Relaxed structures: Fm-3m RbCl(100) on R3m GeTe(11-20)

6 cells of RbCl(100) on 5 of GeTe(11-20), with [03-1] along [0001]; the film is strained by +4.9% and −4.0% in the plane and +0.2% along its normal. The learned potential PET-MAD placed the film on the substrate, for up to three pairs of terminations. DFT then relaxed up to 6 Å on each side of the interface, with the rest of the substrate held and the rest of the film rigid, and the same atoms of each slab alone.

The interface (36 Cl, 55 Ge, 36 Rb and 55 Te atoms), relaxed in r2SCAN+rVV10:
182
Lattice="-8.92 -6.0019 0 3.7575 -12.0039 0 0 0 53.76" pbc="T T F"
Te -5.377 -15.245 6.511
Te -5.096 -9.243 6.511
Te -0.777 -9.243 6.511
Te -4.815 -3.241 6.511
Te -0.496 -3.241 6.511
Ge -5.181 -11.936 6.781
Ge -0.862 -11.936 6.781
Ge 3.458 -11.936 6.781
Ge -4.9 -5.934 6.781
Ge -0.581 -5.934 6.781
Ge -3.083 -15.069 8.392
Ge -7.121 -9.067 8.392
Ge -2.802 -9.067 8.392
Ge 1.518 -9.067 8.392
Ge -2.521 -3.065 8.392
Te -3.079 -12.223 8.585
Te 1.241 -12.223 8.585
Te -7.117 -6.221 8.585
Te -2.798 -6.221 8.585
Te 1.522 -6.221 8.585
Te -5.34 -15.211 10.778
Te -1.021 -15.211 10.778
Te -5.059 -9.209 10.778
Te -0.74 -9.209 10.778
Te -0.459 -3.207 10.778
Ge -4.968 -11.926 10.857
Ge -0.649 -11.926 10.857
Ge 3.671 -11.926 10.857
Ge -4.687 -5.924 10.857
Ge -0.368 -5.924 10.857
Ge -2.881 -15.018 12.841
Te -3.029 -12.211 12.841
Te 1.29 -12.211 12.841
Ge -6.92 -9.016 12.841
Ge -2.6 -9.016 12.841
Ge 1.719 -9.016 12.841
Te -7.068 -6.209 12.841
Te -2.748 -6.209 12.841
Te 1.571 -6.209 12.841
Ge -2.319 -3.014 12.841
Te -5.33 -15.212 14.93
Ge -4.9 -12.017 14.93
Ge -0.581 -12.017 14.93
Te -5.049 -9.21 14.93
Te -0.729 -9.21 14.93
Ge -4.619 -6.015 14.93
Ge -0.3 -6.015 14.93
Te -4.768 -3.208 14.93
Te -0.448 -3.208 14.93
Ge -0.019 -0.013 14.93
Ge -2.881 -15.018 17.018
Te -3.029 -12.211 17.018
Te 1.29 -12.211 17.018
Ge -6.92 -9.016 17.018
Ge -2.6 -9.016 17.018
Ge 1.719 -9.016 17.018
Te -7.068 -6.209 17.018
Te -2.748 -6.209 17.018
Te 1.571 -6.209 17.018
Ge -2.319 -3.014 17.018
Te -5.33 -15.212 19.106
Ge -4.9 -12.017 19.106
Ge -0.581 -12.017 19.106
Te -5.049 -9.21 19.106
Te -0.729 -9.21 19.106
Ge -4.619 -6.015 19.106
Ge -0.3 -6.015 19.106
Te -4.768 -3.208 19.106
Te -0.448 -3.208 19.106
Ge -0.019 -0.013 19.106
Ge -2.881 -15.018 21.195
Te -3.029 -12.211 21.195
Te 1.29 -12.211 21.195
Ge -6.92 -9.016 21.195
Ge -2.6 -9.016 21.195
Ge 1.719 -9.016 21.195
Te -7.068 -6.209 21.195
Te -2.748 -6.209 21.195
Te 1.571 -6.209 21.195
Ge -2.319 -3.014 21.195
Ge -4.982 -11.935 23.163
Ge -0.668 -11.931 23.157
Ge 3.666 -11.926 23.162
Ge -4.689 -5.946 23.202
Ge -0.377 -5.934 23.184
Te -5.35 -15.22 23.257
Te -1.046 -15.222 23.283
Te -5.068 -9.219 23.268
Te -0.748 -9.221 23.258
Te -0.482 -3.222 23.287
Te -3.066 -12.219 25.4
Te 1.199 -12.223 25.434
Te -7.142 -6.214 25.449
Te -2.853 -6.21 25.436
Ge -3.069 -15.089 25.539
Ge -2.826 -9.067 25.547
Te 1.518 -6.22 25.486
Ge -7.097 -9.079 25.566
Ge 1.501 -9.084 25.579
Ge -2.533 -3.095 25.564
Ge -5.145 -11.954 27.205
Ge -0.872 -11.881 27.239
Ge -4.934 -5.907 27.239
Ge 3.395 -11.921 27.282
Te -1.115 -15.244 27.445
Te -5.075 -9.272 27.438
Te -0.79 -9.215 27.41
Ge -0.552 -5.901 27.4
Te -0.492 -3.227 27.413
Te -5.43 -15.261 27.47
Cl 0.218 -6.039 30.306
Cl 2.082 -12.059 30.628
Rb -3.167 -7.21 30.699
Rb -1.187 -13.169 30.836
Rb 1.196 -9.056 30.76
Rb -7.257 -4.975 30.78
Cl -4.453 -13.979 30.936
Rb -5.428 -10.997 30.875
Cl -2.173 -10.18 30.913
Cl -6.465 -8.007 30.927
Cl -3.913 -4.175 30.958
Rb -0.75 -3.043 30.995
Rb 2.096 -12.052 34.045
Cl 1.149 -9.048 34.044
Cl -3.03 -7.087 34.032
Rb 0.187 -6.07 34.047
Rb -4.464 -14.038 34.138
Cl -1.149 -13.086 34.099
Cl -5.5 -11.061 34.106
Rb -2.143 -10.103 34.12
Rb -6.336 -8.026 34.137
Cl -7.332 -5.046 34.072
Rb -4.032 -4.103 34.151
Cl -0.723 -3.066 34.165
Cl -4.486 -14.067 37.375
Rb -1.2 -13.067 37.375
Cl 2.086 -12.066 37.375
Rb -5.426 -11.066 37.375
Cl -2.139 -10.066 37.375
Rb 1.147 -9.066 37.375
Cl -6.365 -8.065 37.375
Rb -3.079 -7.065 37.375
Cl 0.208 -6.065 37.375
Rb -7.305 -5.064 37.375
Cl -4.018 -4.064 37.375
Rb -0.732 -3.064 37.375
Rb -4.486 -14.067 40.66
Cl -1.2 -13.067 40.66
Rb 2.086 -12.066 40.66
Cl -5.426 -11.066 40.66
Rb -2.139 -10.066 40.66
Cl 1.147 -9.066 40.66
Rb -6.365 -8.065 40.66
Cl -3.079 -7.065 40.66
Rb 0.208 -6.065 40.66
Cl -7.305 -5.064 40.66
Rb -4.018 -4.064 40.66
Cl -0.732 -3.064 40.66
Rb -1.188 -13.057 43.948
Rb -5.414 -11.057 43.948
Rb 1.159 -9.056 43.948
Rb -3.067 -7.056 43.948
Rb -7.292 -5.055 43.948
Rb -0.719 -3.054 43.948
Cl -4.496 -14.067 43.952
Cl 2.077 -12.067 43.952
Cl -2.149 -10.066 43.952
Cl -6.375 -8.065 43.952
Cl 0.198 -6.065 43.952
Cl -4.028 -4.064 43.952
Rb -4.487 -14.066 47.215
Cl -1.202 -13.067 47.218
Rb 2.086 -12.065 47.215
Cl -5.428 -11.067 47.218
Rb -2.14 -10.065 47.215
Cl 1.145 -9.066 47.218
Rb -6.366 -8.064 47.215
Cl -3.081 -7.065 47.218
Rb 0.207 -6.063 47.215
Cl -7.307 -5.065 47.218
Rb -4.019 -4.063 47.215
Cl -0.734 -3.064 47.218

The strained slab of Fm-3m RbCl(100) alone (36 Cl and 36 Rb atoms), relaxed in r2SCAN+rVV10:
72
Lattice="-8.92 -6.0019 0 3.7575 -12.0039 0 0 0 30.24" pbc="T T F"
Cl -4.503 -14.046 6.929
Rb -1.211 -13.043 6.942
Cl 2.071 -12.042 6.93
Rb -5.44 -11.046 6.934
Cl -2.157 -10.046 6.925
Rb 1.135 -9.043 6.936
Cl -6.383 -8.044 6.927
Rb -3.095 -7.048 6.936
Cl 0.191 -6.045 6.923
Rb -7.325 -5.044 6.937
Cl -4.036 -4.041 6.927
Rb -0.754 -3.045 6.934
Rb -4.499 -14.052 10.189
Cl -1.206 -13.047 10.188
Rb 2.084 -12.049 10.191
Cl -5.437 -11.047 10.181
Rb -2.16 -10.053 10.186
Cl 1.133 -9.048 10.183
Rb -6.372 -8.046 10.186
Cl -3.088 -7.045 10.181
Rb 0.196 -6.047 10.188
Cl -7.311 -5.046 10.18
Rb -4.026 -4.046 10.186
Cl -0.742 -3.046 10.179
Cl -4.49 -14.062 13.474
Rb -1.203 -13.062 13.474
Cl 2.083 -12.061 13.474
Rb -5.429 -11.061 13.474
Cl -2.143 -10.061 13.474
Rb 1.144 -9.06 13.474
Cl -6.369 -8.06 13.474
Rb -3.082 -7.06 13.474
Cl 0.204 -6.059 13.474
Rb -7.308 -5.059 13.474
Cl -4.022 -4.059 13.474
Rb -0.735 -3.058 13.474
Rb -4.49 -14.062 16.759
Cl -1.203 -13.062 16.759
Rb 2.083 -12.061 16.759
Cl -5.429 -11.061 16.759
Rb -2.143 -10.061 16.759
Cl 1.144 -9.06 16.759
Rb -6.369 -8.06 16.759
Cl -3.082 -7.06 16.759
Rb 0.204 -6.059 16.759
Cl -7.308 -5.059 16.759
Rb -4.022 -4.059 16.759
Cl -0.735 -3.058 16.759
Rb -1.191 -13.052 20.047
Rb -5.417 -11.052 20.047
Rb 1.156 -9.051 20.047
Rb -3.07 -7.05 20.047
Rb -7.296 -5.05 20.047
Rb -0.723 -3.049 20.047
Cl -4.499 -14.062 20.051
Cl 2.073 -12.061 20.051
Cl -2.152 -10.061 20.051
Cl -6.378 -8.06 20.051
Cl 0.195 -6.059 20.051
Cl -4.031 -4.059 20.051
Rb -4.491 -14.061 23.314
Cl -1.206 -13.062 23.317
Rb 2.082 -12.06 23.314
Cl -5.432 -11.061 23.317
Rb -2.143 -10.059 23.314
Cl 1.141 -9.061 23.317
Rb -6.369 -8.059 23.314
Cl -3.084 -7.06 23.317
Rb 0.204 -6.058 23.314
Cl -7.31 -5.059 23.317
Rb -4.022 -4.058 23.314
Cl -0.737 -3.059 23.317
